Relaxed structures: P63/mmc Mg(0001) on Im-3m Cr(111)

7 cells of Mg(0001) on 4 of Cr(111), with [41-50] along [10-1]; the film is strained by +0.4% and +0.4% in the plane and +0.0% along its normal. The learned potential PET-MAD placed the film on the substrate, for up to three pairs of terminations. DFT then relaxed up to 6 Å on each side of the interface, with the rest of the substrate held and the rest of the film rigid, and the same atoms of each slab alone.

The interface (Cr56Mg35), relaxed in r2SCAN+rVV10:
91
Lattice="8.346 0 0 -4.173 7.2279 0 0 0 38.4" pbc="T T F"
Cr 2.087 1.205 7.583
Cr 6.26 1.205 7.583
Cr 0 4.819 7.583
Cr 4.173 4.819 7.583
Cr 0 0 8.435
Cr 4.173 0 8.435
Cr -2.087 3.614 8.435
Cr 2.087 3.614 8.435
Cr 0 2.409 9.287
Cr 4.173 2.409 9.287
Cr -2.087 6.023 9.287
Cr 2.087 6.023 9.287
Cr 2.087 1.205 10.139
Cr 6.26 1.205 10.139
Cr 0 4.819 10.139
Cr 4.173 4.819 10.139
Cr 0 0 10.991
Cr 4.173 0 10.991
Cr -2.087 3.614 10.991
Cr 2.087 3.614 10.991
Cr 0 2.409 11.842
Cr 4.173 2.409 11.842
Cr -2.087 6.023 11.842
Cr 2.087 6.023 11.842
Cr 2.087 1.205 12.694
Cr 6.26 1.205 12.694
Cr 0 4.819 12.694
Cr 4.173 4.819 12.694
Cr -2.083 3.613 13.55
Cr 2.089 3.612 13.536
Cr -4.17 7.226 13.549
Cr 0.002 7.225 13.549
Cr 0 2.404 14.402
Cr 4.181 2.404 14.401
Cr -2.084 6.021 14.42
Cr 2.09 6.025 14.401
Cr 2.09 1.195 15.263
Cr 6.262 1.201 15.252
Cr -0.003 4.819 15.264
Cr 4.183 4.82 15.262
Cr 2.092 3.612 16.049
Cr -2.084 3.613 16.126
Cr -4.167 7.224 16.124
Cr 0.001 7.221 16.126
Cr -0.014 2.396 16.948
Cr 4.195 2.393 16.945
Cr 2.092 6.039 16.944
Cr -2.083 6.019 17.029
Cr 6.261 1.198 17.848
Cr 2.089 1.224 17.872
Cr 0.023 4.798 17.871
Cr 4.155 4.811 17.872
Cr 2.099 3.614 18.398
Cr 4.201 0.002 18.663
Cr 8.318 0.019 18.667
Cr 6.253 3.576 18.664
Mg 3.92 2.54 19.907
Mg 0.276 2.55 19.911
Mg 2.056 5.736 19.908
Mg 2.089 0.434 20.561
Mg 6.273 1.22 20.565
Mg -0.679 5.168 20.561
Mg 4.785 5.181 20.566
Mg 0.736 7.046 22.81
Mg -0.26 0.81 22.87
Mg 5.63 3.019 22.851
Mg 2.679 1.981 23.042
Mg 0.274 3.892 23.05
Mg 3.146 5.027 23.042
Mg -2.135 6.026 23.136
Mg 3.246 0.214 25.571
Mg 6.226 1.246 25.571
Mg 0.861 2.279 25.571
Mg 3.842 3.312 25.571
Mg -1.523 4.344 25.571
Mg 1.457 5.377 25.571
Mg 4.438 6.409 25.571
Mg -0.329 0.901 28.164
Mg 2.652 1.933 28.164
Mg 5.632 2.966 28.164
Mg 0.267 3.999 28.164
Mg 3.248 5.031 28.164
Mg -2.118 6.064 28.164
Mg 0.863 7.096 28.164
Mg 3.246 0.213 30.776
Mg 6.227 1.246 30.776
Mg 0.862 2.279 30.776
Mg 3.843 3.311 30.776
Mg -1.523 4.344 30.776
Mg 1.458 5.376 30.776
Mg 4.439 6.409 30.776

The strained slab of P63/mmc Mg(0001) alone (Mg35), relaxed in r2SCAN+rVV10:
35
Lattice="8.346 0 0 -4.173 7.2279 0 0 0 24" pbc="T T F"
Mg 3.227 0.179 6.768
Mg 6.208 1.212 6.768
Mg 0.843 2.244 6.768
Mg 3.823 3.277 6.768
Mg -1.542 4.309 6.768
Mg 1.438 5.342 6.767
Mg 4.419 6.375 6.768
Mg -0.371 0.875 9.422
Mg 2.61 1.907 9.423
Mg 5.591 2.941 9.422
Mg 0.225 3.973 9.422
Mg 3.206 5.005 9.422
Mg -2.159 6.038 9.422
Mg 0.821 7.07 9.422
Mg 3.22 0.189 11.998
Mg 6.2 1.221 11.998
Mg 0.835 2.254 11.998
Mg 3.816 3.286 11.998
Mg -1.55 4.319 11.998
Mg 1.431 5.351 11.998
Mg 4.412 6.384 11.998
Mg -0.355 0.876 14.591
Mg 2.626 1.908 14.591
Mg 5.606 2.941 14.591
Mg 0.241 3.973 14.591
Mg 3.222 5.006 14.591
Mg -2.144 6.039 14.591
Mg 0.837 7.071 14.591
Mg 3.22 0.188 17.203
Mg 6.201 1.221 17.203
Mg 0.836 2.253 17.203
Mg 3.816 3.286 17.203
Mg -1.549 4.319 17.203
Mg 1.432 5.351 17.203
Mg 4.412 6.384 17.203
